Relaxed structures from a DFT study of AlMe2Cl adsorbed on GaN(10-10), with one NH2 on each top Ga and one H on each top N

They can include metastable forms and reference structures, such as a clean host or a free molecule. Learned potentials proposed many of the starting structures, and made any amorphous part.

A slab (AlC2ClGa48H42N60), relaxed in r2SCAN+rVV10 with the first 72 atoms held:
154
Lattice="10.8451 0 0 -4.9375 9.0948 0 0 0 35" pbc="T T F"
H 2.153 0.94 5
H 4.947 2.454 5.001
H 7.739 3.969 5
H -0.313 5.485 5.001
H 2.476 7.003 5
H 5.271 8.517 5.001
H 4.32 0.944 5.148
H 7.113 2.458 5.148
H -0.94 3.975 5.149
H 1.854 5.49 5.149
H 4.644 7.007 5.148
H -3.407 8.523 5.148
N 1.445 0.383 5.471
N 4.237 1.899 5.471
N 7.03 3.414 5.471
N -1.023 4.93 5.472
N 1.769 6.446 5.472
N 4.561 7.962 5.471
H 8.385 1.216 6.479
H 0.332 2.733 6.479
H 3.125 4.248 6.479
H 5.918 5.764 6.479
H -2.135 7.279 6.479
H 0.656 8.796 6.479
Ga 1.394 0.711 7.309
Ga 4.186 2.227 7.309
Ga 6.979 3.743 7.309
Ga -1.074 5.258 7.309
Ga 1.718 6.775 7.31
Ga 4.51 8.29 7.309
N 8.537 0.934 7.448
N 0.484 2.45 7.448
N 3.276 3.966 7.448
N 6.068 5.481 7.448
N -1.985 6.997 7.448
N 0.807 8.513 7.448
Ga 6.809 0.778 8.312
N 3.084 0.95 8.274
Ga -1.244 2.294 8.312
N 5.876 2.466 8.274
Ga 1.548 3.81 8.312
N 8.668 3.982 8.274
Ga 4.341 5.326 8.312
N 0.615 5.498 8.275
Ga -3.712 6.841 8.312
N 3.407 7.013 8.274
Ga -0.92 8.357 8.312
N 6.199 8.529 8.274
N 7.122 0.198 10.128
Ga 2.789 1.514 10.105
N -0.93 1.714 10.127
Ga 5.582 3.03 10.106
N 1.862 3.23 10.127
Ga 8.374 4.546 10.106
N 4.654 4.745 10.127
Ga 0.321 6.062 10.106
N -3.399 6.261 10.127
Ga 3.113 7.577 10.106
N -0.607 7.777 10.128
Ga 5.905 9.093 10.105
Ga 5.421 0.001 11.048
N 1.697 0.198 11.031
Ga 8.213 1.517 11.047
N 4.489 1.714 11.031
Ga 0.16 3.033 11.048
N 7.282 3.229 11.032
Ga 2.952 4.549 11.048
N -0.771 4.745 11.031
Ga 5.745 6.064 11.048
N 2.021 6.261 11.031
Ga -2.309 7.58 11.048
N 4.813 7.777 11.031
Ga 1.393 0.76 12.863
N 8.517 0.954 12.876
Ga 4.185 2.276 12.865
N 0.465 2.472 12.877
Ga 6.979 3.791 12.865
N 3.257 3.989 12.879
Ga -1.077 5.303 12.863
N 6.049 5.502 12.877
Ga 1.717 6.821 12.861
N -2.002 7.018 12.874
Ga 4.511 8.337 12.862
N 0.788 8.534 12.875
Ga 6.817 0.76 13.793
N 3.094 0.957 13.789
Ga 9.608 2.274 13.8
N 5.886 2.471 13.79
Ga 1.557 3.787 13.804
N 8.678 3.986 13.788
Ga 4.353 5.301 13.805
N 0.627 5.501 13.781
Ga -3.702 6.821 13.799
N 3.418 7.015 13.781
Ga -0.915 8.338 13.791
N -4.633 8.533 13.781
Ga -0.004 0.019 15.6
N 7.112 0.201 15.626
Ga 2.766 1.529 15.609
N 9.913 1.711 15.621
Ga 5.588 3.046 15.614
N 1.863 3.229 15.632
Ga 8.364 4.561 15.612
N 4.662 4.738 15.641
Ga 0.302 6.075 15.595
N -3.399 6.261 15.62
Ga 3.107 7.602 15.592
N -0.61 7.782 15.62
N 1.715 0.163 16.489
N 4.496 1.69 16.482
N 7.307 3.192 16.492
N -0.754 4.717 16.473
N 2.034 6.237 16.461
N 4.826 7.753 16.46
Ga 0.486 9.079 16.538
Ga 8.245 1.476 16.599
Ga 0.177 2.994 16.602
Ga 2.972 4.516 16.595
Ga 5.763 6.038 16.593
Ga -2.296 7.538 16.596
H 1.481 0.54 17.418
H 7.131 3.526 17.445
H -0.911 5.084 17.418
H 1.876 6.523 17.425
H 4.603 8.074 17.406
H 4.373 1.978 17.454
N 8.531 0.737 18.312
N 0.512 2.329 18.32
N -1.834 6.903 18.31
N 3.028 4.11 18.421
N 6.188 5.566 18.355
N 0.738 8.553 18.406
H 0.292 7.634 18.505
H 1.751 8.45 18.533
H 9.509 0.811 18.581
H -2.505 6.187 18.59
H 1.325 2.827 18.692
H 3.792 3.549 18.781
H 5.526 4.925 18.778
H 8.01 1.23 19.033
H -0.244 2.491 18.977
H 2.971 4.921 19.027
H 6.236 6.366 18.979
H -1.901 7.624 19.021
H 2.633 0.825 19.298
Cl 5.9 2.464 19.575
Al 5.14 0.429 20.039
C 3.191 0.593 20.211
H -2.229 8.82 20.675
H 2.994 1.434 20.887
H 2.336 8.72 21.247
C 1.262 8.706 21.465
H 0.985 7.659 21.631
H 6.066 0.124 22.421

A slab (AlC2ClGa48H42N60), relaxed in r2SCAN+rVV10 with the first 72 atoms held:
154
Lattice="10.8451 0 0 -4.9375 9.0948 0 0 0 35" pbc="T T F"
H 2.153 0.94 5
H 4.947 2.454 5.001
H 7.739 3.969 5
H -0.313 5.485 5.001
H 2.476 7.003 5
H 5.271 8.517 5.001
H 4.32 0.944 5.148
H 7.113 2.458 5.148
H -0.94 3.975 5.149
H 1.854 5.49 5.149
H 4.644 7.007 5.148
H -3.407 8.523 5.148
N 1.445 0.383 5.471
N 4.237 1.899 5.471
N 7.03 3.414 5.471
N -1.023 4.93 5.472
N 1.769 6.446 5.472
N 4.561 7.962 5.471
H 8.385 1.216 6.479
H 0.332 2.733 6.479
H 3.125 4.248 6.479
H 5.918 5.764 6.479
H -2.135 7.279 6.479
H 0.656 8.796 6.479
Ga 1.394 0.711 7.309
Ga 4.186 2.227 7.309
Ga 6.979 3.743 7.309
Ga -1.074 5.258 7.309
Ga 1.718 6.775 7.31
Ga 4.51 8.29 7.309
N 8.537 0.934 7.448
N 0.484 2.45 7.448
N 3.276 3.966 7.448
N 6.068 5.481 7.448
N -1.985 6.997 7.448
N 0.807 8.513 7.448
Ga 6.809 0.778 8.312
N 3.084 0.95 8.274
Ga -1.244 2.294 8.312
N 5.876 2.466 8.274
Ga 1.548 3.81 8.312
N 8.668 3.982 8.274
Ga 4.341 5.326 8.312
N 0.615 5.498 8.275
Ga -3.712 6.841 8.312
N 3.407 7.013 8.274
Ga -0.92 8.357 8.312
N 6.199 8.529 8.274
N 7.122 0.198 10.128
Ga 2.789 1.514 10.105
N -0.93 1.714 10.127
Ga 5.582 3.03 10.106
N 1.862 3.23 10.127
Ga 8.374 4.546 10.106
N 4.654 4.745 10.127
Ga 0.321 6.062 10.106
N -3.399 6.261 10.127
Ga 3.113 7.577 10.106
N -0.607 7.777 10.128
Ga 5.905 9.093 10.105
Ga 5.421 0.001 11.048
N 1.697 0.198 11.031
Ga 8.213 1.517 11.047
N 4.489 1.714 11.031
Ga 0.16 3.033 11.048
N 7.282 3.229 11.032
Ga 2.952 4.549 11.048
N -0.771 4.745 11.031
Ga 5.745 6.064 11.048
N 2.021 6.261 11.031
Ga -2.309 7.58 11.048
N 4.813 7.777 11.031
Ga 1.393 0.76 12.865
N 8.518 0.956 12.872
Ga 4.186 2.275 12.865
N 0.466 2.473 12.879
Ga 6.976 3.789 12.864
N 3.257 3.987 12.879
Ga -1.076 5.305 12.861
N 6.051 5.503 12.877
Ga 1.72 6.82 12.862
N -2.004 7.019 12.875
Ga 4.51 8.338 12.862
N 0.788 8.532 12.876
Ga 6.818 0.759 13.795
N 3.094 0.956 13.791
Ga 9.607 2.273 13.797
N 5.885 2.471 13.788
Ga 1.562 3.785 13.806
N 8.678 3.988 13.784
Ga 4.352 5.303 13.804
N 0.626 5.498 13.781
Ga -3.705 6.824 13.796
N 3.421 7.015 13.779
Ga -0.912 8.339 13.792
N 6.21 8.536 13.788
Ga 10.824 0.017 15.609
N 7.128 0.198 15.612
Ga 2.792 1.527 15.615
N 9.911 1.715 15.621
Ga 5.576 3.047 15.612
N 1.873 3.223 15.643
Ga 8.355 4.564 15.6
N 4.655 4.743 15.63
Ga 0.316 6.084 15.592
N -3.396 6.272 15.628
Ga 3.113 7.597 15.597
N -0.615 7.78 15.625
N 1.702 0.179 16.49
N 4.519 1.673 16.486
N 7.298 3.202 16.482
N -0.757 4.718 16.46
N 2.035 6.237 16.461
Ga -2.304 7.576 16.547
N 4.83 7.743 16.482
Ga 8.233 1.484 16.592
Ga 0.184 2.993 16.582
Ga 2.969 4.529 16.604
Ga 5.763 6.024 16.606
Ga 0.527 9.048 16.587
H 1.511 0.512 17.441
H 7.125 3.586 17.419
H -0.895 4.995 17.43
H 1.807 6.583 17.4
H 4.596 8.093 17.419
H 4.353 1.941 17.458
N 8.548 0.807 18.313
N 0.37 2.408 18.35
N 6.227 5.398 18.32
N 0.872 8.32 18.292
N 3.36 4.213 18.406
N -1.99 7.075 18.415
H -2.423 6.156 18.546
H -0.974 6.969 18.512
H 1.853 8.464 18.527
H 9.481 1.045 18.641
H 5.426 4.844 18.64
H 1.276 2.596 18.765
H 3.253 3.278 18.78
H 7.899 1.121 19.027
H -0.315 2.794 18.991
H 2.879 4.834 19.047
H 6.284 6.16 18.99
H 0.347 8.788 19.026
H 5.9 8.437 19.208
Cl 3.303 1.002 19.62
Al -2.489 8.083 20.04
C -4.438 8.272 20.164
H 5.91 7.431 20.657
H 0.277 0.063 20.769
H -0.385 7.214 21.253
C -1.458 7.237 21.471
H -1.77 6.201 21.645
H -1.572 7.761 22.425

A slab (AlC2ClGa48H42N60), relaxed in r2SCAN+rVV10 with the first 72 atoms held:
154
Lattice="10.8451 0 0 -4.9375 9.0948 0 0 0 35" pbc="T T F"
H 2.153 0.94 5
H 4.947 2.454 5.001
H 7.739 3.969 5
H -0.313 5.485 5.001
H 2.476 7.003 5
H 5.271 8.517 5.001
H 4.32 0.944 5.148
H 7.113 2.458 5.148
H -0.94 3.975 5.149
H 1.854 5.49 5.149
H 4.644 7.007 5.148
H -3.407 8.523 5.148
N 1.445 0.383 5.471
N 4.237 1.899 5.471
N 7.03 3.414 5.471
N -1.023 4.93 5.472
N 1.769 6.446 5.472
N 4.561 7.962 5.471
H 8.385 1.216 6.479
H 0.332 2.733 6.479
H 3.125 4.248 6.479
H 5.918 5.764 6.479
H -2.135 7.279 6.479
H 0.656 8.796 6.479
Ga 1.394 0.711 7.309
Ga 4.186 2.227 7.309
Ga 6.979 3.743 7.309
Ga -1.074 5.258 7.309
Ga 1.718 6.775 7.31
Ga 4.51 8.29 7.309
N 8.537 0.934 7.448
N 0.484 2.45 7.448
N 3.276 3.966 7.448
N 6.068 5.481 7.448
N -1.985 6.997 7.448
N 0.807 8.513 7.448
Ga 6.809 0.778 8.312
N 3.084 0.95 8.274
Ga -1.244 2.294 8.312
N 5.876 2.466 8.274
Ga 1.548 3.81 8.312
N 8.668 3.982 8.274
Ga 4.341 5.326 8.312
N 0.615 5.498 8.275
Ga -3.712 6.841 8.312
N 3.407 7.013 8.274
Ga -0.92 8.357 8.312
N 6.199 8.529 8.274
N 7.122 0.198 10.128
Ga 2.789 1.514 10.105
N -0.93 1.714 10.127
Ga 5.582 3.03 10.106
N 1.862 3.23 10.127
Ga 8.374 4.546 10.106
N 4.654 4.745 10.127
Ga 0.321 6.062 10.106
N -3.399 6.261 10.127
Ga 3.113 7.577 10.106
N -0.607 7.777 10.128
Ga 5.905 9.093 10.105
Ga 5.421 0.001 11.048
N 1.697 0.198 11.031
Ga 8.213 1.517 11.047
N 4.489 1.714 11.031
Ga 0.16 3.033 11.048
N 7.282 3.229 11.032
Ga 2.952 4.549 11.048
N -0.771 4.745 11.031
Ga 5.745 6.064 11.048
N 2.021 6.261 11.031
Ga -2.309 7.58 11.048
N 4.813 7.777 11.031
Ga 1.393 0.76 12.863
N 8.517 0.954 12.876
Ga 4.185 2.276 12.865
N 0.464 2.472 12.877
Ga 6.979 3.791 12.865
N 3.257 3.989 12.88
Ga -1.077 5.303 12.863
N 6.048 5.503 12.877
Ga 1.717 6.821 12.861
N -2.003 7.018 12.874
Ga 4.511 8.337 12.862
N 0.788 8.534 12.875
Ga 6.817 0.76 13.793
N 3.094 0.957 13.789
Ga 9.608 2.274 13.8
N 5.886 2.472 13.79
Ga 1.557 3.787 13.804
N 8.677 3.986 13.788
Ga 4.352 5.301 13.805
N 0.627 5.502 13.781
Ga -3.702 6.821 13.799
N 3.418 7.015 13.781
Ga -0.915 8.339 13.791
N -4.633 8.533 13.781
Ga -0.004 0.019 15.6
N 7.112 0.201 15.626
Ga 2.767 1.529 15.61
N 9.913 1.711 15.621
Ga 5.588 3.047 15.614
N 1.863 3.229 15.633
Ga 8.364 4.562 15.612
N 4.661 4.738 15.641
Ga 0.301 6.076 15.595
N -3.4 6.262 15.621
Ga 3.107 7.603 15.592
N -0.61 7.782 15.62
N 1.714 0.163 16.489
N 4.496 1.69 16.481
N 7.307 3.193 16.492
N -0.754 4.717 16.473
N 2.034 6.238 16.461
N 4.826 7.753 16.46
Ga 0.486 9.078 16.538
Ga 8.245 1.476 16.599
Ga 0.176 2.995 16.602
Ga 2.97 4.516 16.595
Ga 5.762 6.038 16.594
Ga -2.296 7.538 16.597
H 1.481 0.54 17.418
H 7.131 3.527 17.445
H -0.911 5.084 17.417
H 1.876 6.524 17.425
H 4.603 8.074 17.406
H 4.374 1.979 17.453
N 8.529 0.736 18.312
N 0.509 2.332 18.321
N -1.835 6.9 18.309
N 3.022 4.119 18.422
N 6.187 5.565 18.356
N 0.741 8.552 18.407
H 0.298 7.631 18.506
H 1.754 8.453 18.532
H 9.507 0.81 18.583
H -2.509 6.187 18.59
H 1.32 2.833 18.694
H 3.775 3.543 18.784
H 5.529 4.918 18.776
H 8.008 1.229 19.032
H -0.249 2.493 18.976
H 2.987 4.935 19.023
H 6.231 6.362 18.982
H -1.897 7.62 19.022
H 2.631 0.826 19.292
Cl 5.899 2.463 19.572
Al 5.137 0.43 20.038
C 3.187 0.594 20.206
H -2.234 8.824 20.671
H 2.992 1.437 20.88
H 2.328 8.723 21.259
C 1.253 8.712 21.471
H 0.973 7.667 21.643
H 6.054 0.137 22.424

A slab (Ga48H36N60), relaxed in r2SCAN+rVV10 with the first 72 atoms held:
144
Lattice="10.8451 0 0 -4.9375 9.0948 0 0 0 31" pbc="T T F"
H 2.153 0.94 5
H 4.947 2.454 5.001
H 7.739 3.969 5
H -0.313 5.485 5.001
H 2.476 7.003 5
H 5.271 8.517 5.001
H 4.32 0.944 5.148
H 7.113 2.458 5.148
H -0.94 3.975 5.149
H 1.854 5.49 5.149
H 4.644 7.007 5.148
H -3.407 8.523 5.148
N 1.445 0.383 5.471
N 4.237 1.899 5.471
N 7.03 3.414 5.471
N -1.023 4.93 5.472
N 1.769 6.446 5.472
N 4.561 7.962 5.471
H 8.385 1.216 6.479
H 0.332 2.733 6.479
H 3.125 4.248 6.479
H 5.918 5.764 6.479
H -2.135 7.279 6.479
H 0.656 8.796 6.479
Ga 1.394 0.711 7.309
Ga 4.186 2.227 7.309
Ga 6.979 3.743 7.309
Ga -1.074 5.258 7.309
Ga 1.718 6.775 7.31
Ga 4.51 8.29 7.309
N 8.537 0.934 7.448
N 0.484 2.45 7.448
N 3.276 3.966 7.448
N 6.068 5.481 7.448
N -1.985 6.997 7.448
N 0.807 8.513 7.448
Ga 6.809 0.778 8.312
N 3.084 0.95 8.274
Ga -1.244 2.294 8.312
N 5.876 2.466 8.274
Ga 1.548 3.81 8.312
N 8.668 3.982 8.274
Ga 4.341 5.326 8.312
N 0.615 5.498 8.275
Ga -3.712 6.841 8.312
N 3.407 7.013 8.274
Ga -0.92 8.357 8.312
N 6.199 8.529 8.274
N 7.122 0.198 10.128
Ga 2.789 1.514 10.105
N -0.93 1.714 10.127
Ga 5.582 3.03 10.106
N 1.862 3.23 10.127
Ga 8.374 4.546 10.106
N 4.654 4.745 10.127
Ga 0.321 6.062 10.106
N -3.399 6.261 10.127
Ga 3.113 7.577 10.106
N -0.607 7.777 10.128
Ga 5.905 9.093 10.105
Ga 5.421 0.001 11.048
N 1.697 0.198 11.031
Ga 8.213 1.517 11.047
N 4.489 1.714 11.031
Ga 0.16 3.033 11.048
N 7.282 3.229 11.032
Ga 2.952 4.549 11.048
N -0.771 4.745 11.031
Ga 5.745 6.064 11.048
N 2.021 6.261 11.031
Ga -2.309 7.58 11.048
N 4.813 7.777 11.031
Ga 1.393 0.759 12.862
N 8.519 0.956 12.875
Ga 4.185 2.275 12.864
N 0.465 2.472 12.876
Ga 6.978 3.791 12.864
N 3.259 3.988 12.878
Ga -1.076 5.306 12.863
N 6.05 5.504 12.88
Ga 1.717 6.822 12.862
N -2.004 7.018 12.877
Ga 4.511 8.337 12.863
N 0.789 8.535 12.875
Ga 6.818 0.76 13.796
N 3.093 0.956 13.783
Ga -1.235 2.273 13.799
N 5.886 2.473 13.787
Ga 1.557 3.788 13.798
N 8.678 3.987 13.787
Ga 4.351 5.303 13.802
N 0.627 5.501 13.781
Ga -3.701 6.821 13.803
N 3.418 7.015 13.782
Ga -0.912 8.339 13.796
N -4.633 8.534 13.785
Ga -0.006 0.023 15.603
N 7.126 0.206 15.62
Ga 2.781 1.53 15.604
N -0.928 1.72 15.625
Ga 5.579 3.041 15.609
N 1.865 3.231 15.625
Ga 8.364 4.559 15.608
N 4.66 4.742 15.638
Ga 0.306 6.079 15.598
N -3.399 6.26 15.636
Ga 3.104 7.603 15.596
N -0.611 7.777 15.619
N 1.717 0.169 16.488
N 4.507 1.676 16.468
N 7.296 3.2 16.494
N -0.756 4.716 16.477
N 2.037 6.228 16.474
N 4.824 7.76 16.463
Ga 8.242 1.481 16.593
Ga 0.184 3.001 16.593
Ga 2.976 4.515 16.585
Ga 5.758 6.046 16.584
Ga -2.287 7.545 16.593
Ga 0.514 9.046 16.582
H 1.494 0.527 17.425
H 4.324 1.934 17.439
H 7.112 3.567 17.433
H -0.912 5.095 17.417
H 1.845 6.589 17.411
H 4.605 8.104 17.405
N 8.595 0.825 18.322
N 0.533 2.374 18.333
N -1.87 6.926 18.326
N 3.2 3.918 18.364
N 6.069 5.524 18.375
N 0.771 8.628 18.381
H 9.533 1.079 18.624
H 1.464 2.688 18.611
H 4.15 3.724 18.655
H -2.511 6.217 18.666
H 0.272 7.811 18.711
H 1.738 8.59 18.683
H 5.184 5.316 18.825
H 6.448 6.302 18.907
H 7.954 1.147 19.038
H -0.109 2.732 19.033
H -1.831 7.649 19.035
H 2.794 4.513 19.077
